Relaxed structures: P63/mmc Hf(0001) on P-3m1 BaMg2Bi2(0001)

7 cells of Hf(0001) on 3 of BaMg2Bi2(0001), with [5-4-10] along [1-100]; the film is strained by +0.0% and +0.0% in the plane and +0.0% along its normal. The learned potential PET-MAD placed the film on the substrate, for up to three pairs of terminations. DFT then relaxed up to 6 Å on each side of the interface, with the rest of the substrate held and the rest of the film rigid, and the same atoms of each slab alone.

The interface (Ba9Bi18Hf35Mg18), relaxed in r2SCAN+rVV10:
80
Lattice="0 8.4186 0 -7.2907 -4.2093 0 0 0 48" pbc="T T F"
Mg -4.864 -2.804 6.713
Mg -2.433 1.406 6.713
Mg -0.003 5.615 6.713
Bi -2.431 -1.402 7.265
Bi -4.861 2.807 7.265
Bi -0.001 2.807 7.265
Ba -7.288 -4.205 9.566
Ba -4.858 0.004 9.566
Ba -2.428 4.213 9.566
Bi -4.861 -2.806 11.768
Bi -2.43 1.403 11.768
Bi 0 5.612 11.768
Mg -2.43 -1.403 12.7
Mg -4.861 2.806 12.7
Mg 0 2.806 12.7
Mg -4.861 -2.806 14.715
Mg -2.43 1.403 14.715
Mg 0 5.612 14.715
Bi -2.43 -1.403 15.647
Bi -4.861 2.806 15.647
Bi 0 2.806 15.647
Ba -4.861 0 17.832
Ba 0 0 17.832
Ba -2.43 4.209 17.832
Bi -4.861 -2.806 20.017
Bi -2.43 1.403 20.017
Bi 0 5.612 20.017
Mg -2.43 -1.403 20.948
Mg -4.861 2.806 20.948
Mg 0 2.806 20.948
Mg -4.861 -2.806 22.963
Mg -2.43 1.403 22.963
Mg 0 5.612 22.963
Bi -2.43 -1.403 23.895
Bi -4.861 2.806 23.895
Bi 0 2.806 23.895
Ba -2.444 4.215 25.807
Ba -0.031 -0.012 26.086
Ba -4.877 -0.009 26.334
Bi -5.501 -2.632 28.622
Bi -2.318 0.763 28.697
Bi -6.795 1.849 28.676
Mg -4.056 3.164 28.921
Mg -0.705 3.322 28.903
Mg -2.544 6.157 28.918
Hf -7.273 4.209 30.97
Hf -6.186 -1.188 31.343
Hf -3.103 -0.565 31.394
Hf -5.198 1.772 31.37
Hf -2.142 2.458 31.404
Hf -4.096 4.856 31.375
Hf -1.036 5.336 31.39
Hf -0.31 1.75 33.688
Hf -5.577 3.647 33.688
Hf -1.299 7.253 33.696
Hf -4.464 -1.779 33.792
Hf -6.582 0.58 33.794
Hf -3.478 1.233 33.805
Hf -2.411 4.231 33.839
Hf -7.265 -4.194 36.305
Hf -6.223 -1.188 36.305
Hf -3.099 -0.586 36.305
Hf -5.182 1.819 36.305
Hf -2.057 2.42 36.305
Hf -4.14 4.826 36.305
Hf -1.016 5.427 36.305
Hf -4.484 -1.788 38.867
Hf -6.567 0.617 38.867
Hf -3.442 1.218 38.867
Hf -0.318 1.82 38.867
Hf -5.525 3.624 38.867
Hf -2.401 4.225 38.867
Hf -1.359 7.232 38.867
Hf -6.218 -1.186 41.288
Hf -3.093 -0.584 41.288
Hf -5.176 1.821 41.288
Hf -2.051 2.422 41.288
Hf -7.259 4.226 41.288
Hf -4.135 4.828 41.288
Hf -1.01 5.429 41.288

The strained slab of P63/mmc Hf(0001) alone (Hf35), relaxed in r2SCAN+rVV10:
35
Lattice="0 8.4186 0 -7.2907 -4.2093 0 0 0 23.04" pbc="T T F"
Hf -6.274 -1.225 6.585
Hf -3.15 -0.624 6.585
Hf -5.233 1.781 6.585
Hf -2.108 2.383 6.585
Hf -4.191 4.788 6.585
Hf -1.067 5.389 6.585
Hf -0.025 8.396 6.585
Hf -4.513 -1.817 8.952
Hf -6.597 0.589 8.952
Hf -3.472 1.19 8.952
Hf -0.347 1.791 8.952
Hf -5.555 3.595 8.952
Hf -2.43 4.197 8.952
Hf -1.389 7.203 8.952
Hf -6.252 -1.195 11.519
Hf -3.128 -0.594 11.519
Hf -0.003 0.008 11.519
Hf -5.211 1.812 11.519
Hf -2.086 2.413 11.519
Hf -4.169 4.818 11.519
Hf -1.044 5.42 11.519
Hf -4.513 -1.796 14.081
Hf -6.596 0.61 14.081
Hf -3.471 1.211 14.081
Hf -0.346 1.812 14.081
Hf -5.554 3.616 14.081
Hf -2.429 4.218 14.081
Hf -1.388 7.224 14.081
Hf -7.288 -4.2 16.502
Hf -6.246 -1.193 16.502
Hf -3.122 -0.592 16.502
Hf -5.205 1.813 16.502
Hf -2.08 2.415 16.502
Hf -4.163 4.82 16.502
Hf -1.039 5.422 16.502
